Relaxed surfaces of Sc2Zr2GeS8 (C2/m)

Miller indices refer to the conventional cell with roughly a = 12.8 Å, b = 7.4 Å, c = 6.7 Å, beta = 109.4°. A slab's termination, or an adsorbate's site, needn't be the most stable one. Unless it was free, the lattice is the bulk crystal's, which may come from another functional.

A (001) slab (4 Ge, 32 S, 8 Sc and 8 Zr atoms), relaxed in r2SCAN:
52
Lattice="7.3948 0 0 -0.0489 12.8363 0 0 0 27.5589" pbc="T T F"
Ge 6.433 12.279 7.92
S 0.93 4.792 9.14
S 4.657 4.89 9.134
S 6.573 1.524 9.175
S 2.831 8.1 9.152
S 6.442 8.087 9.196
S 0.906 11.322 9.205
S 4.691 11.298 9.156
S 2.762 1.531 9.287
Sc 2.812 3.751 10.528
Zr 6.459 3.834 10.543
Sc 0.939 6.936 10.461
Zr 4.659 7.001 10.489
Sc 4.666 0.613 10.716
Zr 2.701 10.067 10.715
Sc 6.48 10.172 10.691
Zr 1.03 0.593 10.811
S 4.693 2.757 11.981
S 2.761 5.898 12.019
S 6.521 5.891 12.032
S 0.95 9.066 12.027
S 0.93 2.785 12.103
S 4.586 9.114 12.09
S 2.808 12.237 12.139
S 6.467 12.307 12.104
Ge 1.063 4.945 13.567
Ge 4.572 11.187 13.992
S 2.827 3.896 15.42
S 4.755 0.511 15.456
S 6.563 3.826 15.455
S 1.049 7.018 15.469
S 4.685 7.067 15.532
S 2.874 10.234 15.54
S 6.509 10.242 15.527
S 0.992 0.539 15.578
Zr 4.654 2.704 16.748
Sc 1.018 2.683 16.843
Zr 2.935 6.065 16.844
Sc 6.55 5.961 16.868
Zr 6.571 12.298 17.016
Sc 2.823 12.382 17.031
Zr 0.977 9.131 17.07
Sc 4.696 9.197 17.098
S 2.922 1.766 18.272
S 6.506 1.772 18.383
S 0.944 4.835 18.403
S 4.729 4.811 18.354
S 2.804 8.033 18.407
S 6.588 8.045 18.363
S 0.978 11.243 18.425
S 4.705 11.34 18.419
Ge 6.597 3.853 19.639

A (110) slab (2 Ge, 16 S, 4 Sc and 4 Zr atoms), relaxed in r2SCAN:
26
Lattice="6.6132 0 0 2.0066 7.1174 0 0 0 26.1036" pbc="T T F"
S 6.405 3.002 6.975
S 6.69 6.696 7.576
Sc 6.692 0.99 8.375
Zr 7.671 4.484 8.365
S 3.158 5.845 8.987
S 2.214 2.239 9.234
Ge 5.577 7.055 9.662
S 5.651 1.232 10.609
S 6.617 4.765 10.561
Zr 1.149 2.555 11.509
Sc 2.123 6.113 11.473
S 2.076 0.376 12.328
S 3.027 3.926 12.37
S 7.599 6.441 13.734
S 6.544 2.875 13.775
Zr 0.857 0.696 14.595
Sc 1.891 4.255 14.631
S 2.969 2.018 15.494
S 4.01 5.603 15.543
Ge 5.05 3.313 16.442
S 6.406 1.011 16.87
S 7.468 4.523 17.116
Sc 1.928 2.261 17.729
Zr 2.956 5.884 17.739
S 3.937 3.671 18.528
S 2.215 0.249 19.129

A (40-1) slab (8 Ge, 64 S, 16 Sc and 16 Zr atoms), relaxed in r2SCAN:
104
Lattice="13.2869 0 0 4.1428 14.2484 0 0 0 27.5939" pbc="T T F"
S 7.518 1.705 7.719
S 9.531 8.787 7.701
Ge 6.518 13.56 7.718
S 1.277 1.429 8.121
S 2.3 5.112 8.069
S 3.336 8.703 8.063
S 4.451 12.362 8.118
S 9.115 5.087 8.262
S 11.185 12.187 8.258
Sc 6.132 0.265 8.999
Sc 7.074 3.671 9.04
Sc 8.12 7.364 9.036
Sc 9.151 10.738 8.995
Zr 15.012 7.223 9.231
Zr 12.749 0.16 9.346
Zr 14.017 3.727 9.281
Zr 16.054 10.713 9.279
S 8.038 13.121 9.554
S 11.763 2.475 9.804
S 12.789 5.895 9.824
S 6.046 5.959 9.752
S 13.846 9.548 9.822
S 14.813 12.977 9.802
S 5.009 2.389 9.92
S 7.066 9.551 9.924
Ge 12.277 11.851 10.248
Ge 10.179 4.794 10.266
S 10.157 10.644 11.332
S 11.162 14.051 11.337
S 8.1 3.507 11.367
S 9.087 6.958 11.362
S 1.522 3.428 11.528
S 2.506 7.002 11.477
S 3.586 10.542 11.53
S 4.528 14.135 11.5
Zr 6.08 2.078 12.107
Zr 6.915 5.715 12.06
Zr 8.142 9.238 12.109
Zr 9.052 12.82 12.222
Sc 12.599 2.158 12.3
Sc 13.642 5.738 12.292
Sc 14.651 9.217 12.293
Sc 15.69 12.799 12.301
S 3.993 0.816 12.999
S 4.966 4.272 13.012
S 6.032 7.974 13.015
S 7.07 11.426 13.002
S 11.706 4.334 13.118
S 13.763 11.444 13.113
S 10.682 0.759 13.207
S 12.785 7.873 13.23
Ge 2.788 3.2 13.794
Ge 4.775 10.054 13.8
S 8.064 5.381 14.364
S 10.167 12.495 14.387
S 7.087 1.811 14.481
S 9.144 8.921 14.476
S 13.779 1.828 14.592
S 14.817 5.28 14.579
S 15.883 8.982 14.582
S 16.856 12.439 14.595
Sc 5.159 0.455 15.293
Sc 6.199 4.037 15.301
Sc 7.207 7.516 15.302
Sc 8.251 11.096 15.294
Zr 11.797 0.434 15.372
Zr 12.708 4.016 15.485
Zr 13.935 7.539 15.534
Zr 14.769 11.176 15.487
S 3.976 2.713 16.064
S 5.056 6.252 16.116
S 6.041 9.826 16.066
S 7.178 13.367 16.094
S 11.762 6.297 16.232
S 12.749 9.747 16.227
S 10.693 2.61 16.262
S 13.83 13.452 16.257
Ge 8.572 1.403 17.346
Ge 10.671 8.46 17.328
S 13.784 3.703 17.67
S 15.84 10.865 17.674
S 6.037 0.277 17.792
S 7.003 3.706 17.772
S 14.803 7.295 17.842
S 8.06 7.359 17.77
S 9.087 10.779 17.789
S 12.811 0.134 18.04
Zr 8.1 13.094 18.248
Zr 4.795 2.541 18.314
Zr 6.832 9.527 18.313
Zr 5.837 6.032 18.363
Sc 11.698 2.516 18.598
Sc 12.73 5.89 18.558
Sc 13.776 9.583 18.554
Sc 14.718 12.989 18.595
S 9.664 1.067 19.336
S 11.734 8.167 19.332
S 3.111 0.893 19.476
S 4.227 4.551 19.531
S 5.262 8.142 19.525
S 6.286 11.825 19.472
S 11.318 4.467 19.893
S 13.332 11.549 19.875
Ge 5.187 13.942 19.876

A (111) slab (3 Ge, 24 S, 6 Sc and 6 Zr atoms), relaxed in r2SCAN:
39
Lattice="7.3948 0 0 1.9273 9.7502 0 0 0 26.2743" pbc="T T F"
S 2.913 2.745 7.581
S 6.382 2.798 7.603
S 8.498 9.19 8.055
Sc 0.96 1.258 8.182
Zr 4.608 1.077 8.346
S 4.633 9.15 8.32
Ge 2.798 7.723 8.99
S 4.643 5.41 9.606
S 8.349 5.47 9.67
Zr 6.528 3.754 9.925
Sc 2.781 3.704 10.006
S 0.914 2.018 10.492
S 4.673 1.923 10.6
S 2.742 7.862 11.605
S 6.578 7.81 11.752
Sc 4.668 6.149 12.068
Zr 8.292 6.085 12.162
S 6.459 4.314 12.496
S 2.842 4.361 12.501
Ge 4.619 2.49 13.137
S 6.396 0.619 13.774
S 2.779 0.665 13.778
Zr 2.874 8.645 14.113
Sc 6.498 8.58 14.206
S 4.588 6.92 14.522
S 8.424 6.868 14.67
S 4.565 3.057 15.675
S 0.93 2.961 15.782
Zr 2.71 1.225 16.349
Sc 6.457 1.276 16.269
S 2.817 9.26 16.605
S 6.523 9.32 16.668
Ge 8.368 7.006 17.284
Zr 4.63 3.902 17.929
S 6.533 5.579 17.954
Sc 0.884 3.721 18.093
S 2.668 5.539 18.22
S 2.856 2.181 18.672
S 6.325 2.234 18.694

A (10-1) slab (4 Ge, 32 S, 8 Sc and 8 Zr atoms), relaxed in r2SCAN with the first 17 atoms held:
52
Lattice="7.4192 0 0 0 12.4234 0 0 0 27.7904" pbc="T T F"
S 0 8.563 12.076
S 3.71 8.541 12.218
S 1.774 2.498 12.361
S 5.645 2.498 12.361
Zr 3.71 4.073 13.065
Zr 0 4.215 13.12
S 1.936 5.79 13.824
S 5.484 5.79 13.824
S 0 12.17 13.967
S 3.71 12.149 14.109
Sc 1.868 1.384 14.709
Sc 5.551 1.384 14.709
Ge 3.71 7.596 14.709
S 3.71 3.043 15.31
S 0 3.021 15.452
S 1.936 9.401 15.595
S 5.484 9.401 15.595
S 0 10.804 7.544
S 3.71 10.66 7.631
S 3.71 1.586 8.135
Sc 1.92 12.41 8.293
Sc 5.499 12.41 8.293
Ge 3.71 6.341 8.572
S 0 1.609 8.937
S 1.934 7.955 9.114
S 5.485 7.955 9.114
Zr 0 9.668 9.765
Zr 3.71 9.754 9.879
S 1.795 11.288 10.595
S 5.624 11.288 10.595
S 3.71 5.279 10.666
S 0 5.259 10.878
Ge 0 0.907 11.129
Sc 1.807 6.939 11.516
Sc 5.613 6.939 11.516
Zr 0 11.05 16.226
Zr 3.71 11.134 16.399
S 1.783 0.279 17.033
S 5.636 0.279 17.033
S 0 6.744 17.133
S 3.71 6.681 17.104
Ge 0 2.379 17.901
Sc 1.843 8.421 18.017
Sc 5.576 8.421 18.017
S 0 10 18.568
S 3.71 9.966 18.664
S 1.762 3.791 18.955
S 5.657 3.791 18.955
Zr 3.71 5.472 19.147
Zr 0 5.629 19.216
S 1.929 6.956 20.194
S 5.49 6.956 20.194

A (100) slab (2 Ge, 16 S, 4 Sc and 4 Zr atoms), relaxed in r2SCAN with the first 9 atoms held:
26
Lattice="6.6132 0 0 0 7.4192 0 0 0 27.0645" pbc="T T F"
Sc 4.607 1.841 11.994
Ge 1.3 3.71 11.994
Sc 4.607 5.578 11.994
S 3.538 3.71 13.44
S 3.672 0 13.49
S 0.056 1.936 13.574
S 0.056 5.484 13.574
Zr 5.652 0 14.967
Zr 5.568 3.71 15.094
S 3.99 1.831 7.442
S 3.99 5.588 7.442
Zr 3.633 0 9.016
Zr 3.745 3.71 8.978
S 5.575 0 10.45
S 2.489 1.937 10.482
S 5.683 3.71 10.489
S 2.489 5.482 10.482
S 0.991 3.71 16.402
S 1.015 0 16.549
S 4.525 1.793 16.565
S 4.525 5.627 16.565
Sc 0.05 1.932 17.992
Sc 0.05 5.487 17.992
Ge 3.894 0 18.243
S 5.771 0 19.487
S 6.605 3.71 19.6
